Relaxed point defects in ScZrCo2Si2 (Pmn21)

Each is one defect in a periodic cell, named by the atoms that it adds and removes. Nearby atoms may have rearranged, and its site needn't be the most stable one. Unless it was free, the lattice is the bulk crystal's, which may come from another functional.

One Sc vacancy (Co16Sc7Si16Zr8, net moment 0.1 μB), relaxed in r2SCAN:
47
Lattice="0 6.4561 -6.8805 0 -6.4561 -6.8805 -7.9561 -6.4561 0" pbc="T T T"
Si -3.987 -2.954 -13.118
Sc -5.968 -4.793 -12.497
Zr -1.985 -1.539 -11.768
Si 0 0.278 -11.113
Co 0 2.584 -10.87
Co -3.986 -3.805 -10.844
Co -5.967 -5.829 -9.951
Co -1.989 0.627 -9.951
Si -5.992 -3.478 -9.67
Si -1.985 -3.473 -9.669
Sc -3.951 -1.677 -9.028
Sc 0 -1.665 -9.016
Zr 0 -4.962 -8.335
Zr -3.979 -4.919 -8.314
Zr -3.977 1.537 -8.314
Zr 0 1.601 -8.309
Si -1.934 -6.817 -7.753
Si -6.023 -0.361 -7.753
Si -5.981 -6.73 -7.657
Si -1.975 -0.274 -7.657
Co -5.969 -9.071 -7.397
Co -5.967 -2.665 -7.411
Co -1.987 -2.615 -7.397
Co -1.989 3.791 -7.411
Co -3.969 -7.071 -6.519
Co -3.987 -0.615 -6.519
Co 0 -0.625 -6.46
Co 0 5.833 -6.504
Si -3.969 -2.954 -6.237
Si 0 -2.965 -6.234
Si 0 3.494 -6.23
Sc -5.969 -4.771 -5.587
Sc -1.988 -4.793 -5.616
Sc -1.987 1.685 -5.587
Zr -5.971 -1.539 -4.887
Zr -5.991 -8.004 -4.815
Zr -1.965 -1.548 -4.815
Si -3.972 -6.158 -4.239
Si -3.984 0.298 -4.239
Si 0 0.312 -4.188
Co -3.97 -3.805 -3.964
Co 0 2.656 -3.965
Co -5.945 -5.784 -3.073
Co -2.011 0.673 -3.073
Si -5.971 -3.473 -2.788
Si -1.965 -3.478 -2.79
Sc -4.005 -1.677 -2.148

One Zr vacancy (Co16Sc8Si16Zr7, net moment 0.2 μB), relaxed in r2SCAN:
47
Lattice="0 6.4561 -6.8805 0 -6.4561 -6.8805 -7.9561 -6.4561 0" pbc="T T T"
Si -3.986 -2.962 -13.067
Sc -5.961 -4.78 -12.407
Zr -2 -1.54 -11.712
Si 0 0.292 -11.086
Co -3.983 -3.814 -10.787
Co 0 2.607 -10.782
Co -5.97 -5.881 -9.897
Co -1.987 0.575 -9.897
Si -6.019 -3.578 -9.55
Si -1.97 -3.478 -9.639
Sc -3.967 -1.689 -8.973
Sc 0 -1.609 -8.994
Zr -3.949 -4.916 -8.266
Zr 0 -4.892 -8.272
Zr -4.007 1.54 -8.266
Si -6.011 -6.731 -7.636
Si -1.982 -6.732 -7.632
Si -5.974 -0.276 -7.632
Si -1.946 -0.275 -7.636
Co -5.942 -2.585 -7.367
Co -2.014 3.871 -7.367
Co -5.979 -9.088 -7.349
Co -1.978 -2.632 -7.349
Co -3.997 -7.058 -6.466
Co -3.959 -0.601 -6.466
Co 0 5.844 -6.466
Co 0 -0.72 -6.417
Si -3.97 -2.962 -6.187
Si 0 -2.996 -6.166
Si 0 3.515 -6.224
Sc -6.005 -4.79 -5.613
Sc -1.951 1.666 -5.613
Sc -1.995 -4.78 -5.526
Zr -5.964 -8.028 -4.788
Zr -1.992 -1.572 -4.788
Zr -5.956 -1.54 -4.831
Si -3.992 -6.156 -4.184
Si -3.964 0.3 -4.184
Si 0 0.277 -4.195
Co 0 2.62 -3.972
Co -3.973 -3.814 -3.906
Co -5.969 -5.816 -3.029
Co -1.987 0.64 -3.029
Si -5.986 -3.478 -2.758
Si -1.937 -3.578 -2.67
Sc -3.989 -1.689 -2.092
Sc 0 -1.741 -2.083

One Co vacancy (Co15Sc8Si16Zr8, net moment 1.2 μB), relaxed in r2SCAN:
47
Lattice="0 6.4561 -6.8805 0 -6.4561 -6.8805 -7.9561 -6.4561 0" pbc="T T T"
Si -3.972 -2.982 -13.096
Sc -6.03 -4.77 -12.399
Zr -1.976 -1.566 -11.73
Si 0 0.227 -11.011
Co -3.988 -3.835 -10.842
Co -5.943 -5.857 -9.915
Co -2.013 0.599 -9.915
Si -5.965 -3.487 -9.671
Si -1.994 -3.499 -9.661
Sc -3.979 -1.667 -9.011
Sc 0 -1.699 -9.009
Zr 0 1.548 -8.378
Zr -3.969 -4.906 -8.294
Zr 0 -4.902 -8.265
Zr -3.987 1.55 -8.294
Si -5.961 -6.735 -7.654
Si -1.995 -0.279 -7.654
Si -1.986 -6.737 -7.637
Si -5.97 -0.281 -7.637
Co -5.939 -9.085 -7.398
Co -5.97 -2.635 -7.392
Co -2.017 -2.629 -7.398
Co -1.986 3.821 -7.392
Co -3.978 -7.088 -6.484
Co -3.979 -0.631 -6.484
Co 0 -0.585 -6.494
Co 0 5.839 -6.478
Si 0 -2.918 -6.333
Si -3.984 -2.982 -6.215
Si 0 3.47 -6.233
Sc -5.981 -4.783 -5.575
Sc -1.976 1.673 -5.575
Sc -1.926 -4.77 -5.519
Zr -5.938 -7.973 -4.876
Zr -2.018 -1.516 -4.876
Zr -5.98 -1.566 -4.85
Si -3.968 -6.166 -4.22
Si -3.988 0.29 -4.22
Si 0 0.279 -4.21
Co -3.968 -3.835 -3.961
Co 0 2.622 -3.942
Co -5.963 -5.84 -3.055
Co -1.993 0.616 -3.055
Si -5.962 -3.499 -2.781
Si -1.992 -3.487 -2.791
Sc 0 -1.664 -2.152
Sc -3.977 -1.667 -2.131

One Si vacancy (Co16Sc8Si15Zr8, net moment 0.3 μB), relaxed in r2SCAN:
47
Lattice="0 6.4561 -6.8805 0 -6.4561 -6.8805 -7.9561 -6.4561 0" pbc="T T T"
Si -3.984 -2.983 -13.06
Sc -6.061 -4.813 -12.367
Zr -1.904 -1.503 -11.745
Co -3.971 -3.845 -10.832
Co 0 2.776 -10.794
Co -5.905 -5.869 -9.895
Co -2.051 0.587 -9.895
Si -5.948 -3.519 -9.662
Si -1.986 -3.489 -9.662
Sc -3.965 -1.681 -9.029
Sc 0 -1.691 -9.001
Zr -3.965 -4.906 -8.276
Zr 0 -4.926 -8.274
Zr -3.991 1.55 -8.276
Zr 0 1.515 -8.349
Si -1.999 -6.755 -7.662
Si -5.957 -0.298 -7.662
Si -5.964 -6.766 -7.643
Si -1.992 -0.31 -7.643
Co -5.959 -9.105 -7.377
Co -5.941 -2.655 -7.382
Co -1.997 -2.649 -7.377
Co -2.015 3.801 -7.382
Co 0 5.726 -6.649
Co -3.972 -7.108 -6.477
Co -3.984 -0.652 -6.477
Co 0 -0.631 -6.488
Si -3.972 -2.983 -6.179
Si 0 -2.974 -6.231
Si 0 3.466 -6.24
Sc -5.978 -4.781 -5.583
Sc -1.978 1.675 -5.583
Sc -1.895 -4.813 -5.487
Zr -6.053 -1.503 -4.864
Zr -5.986 -8.01 -4.848
Zr -1.97 -1.554 -4.848
Si -3.971 -6.169 -4.246
Si -3.985 0.287 -4.246
Si 0 0.299 -4.212
Co -3.986 -3.845 -3.951
Co 0 2.652 -3.953
Co -5.956 -5.832 -3.067
Co -2 0.624 -3.067
Si -5.971 -3.489 -2.782
Si -2.008 -3.519 -2.782
Sc 0 -1.701 -2.167
Sc -3.992 -1.681 -2.148
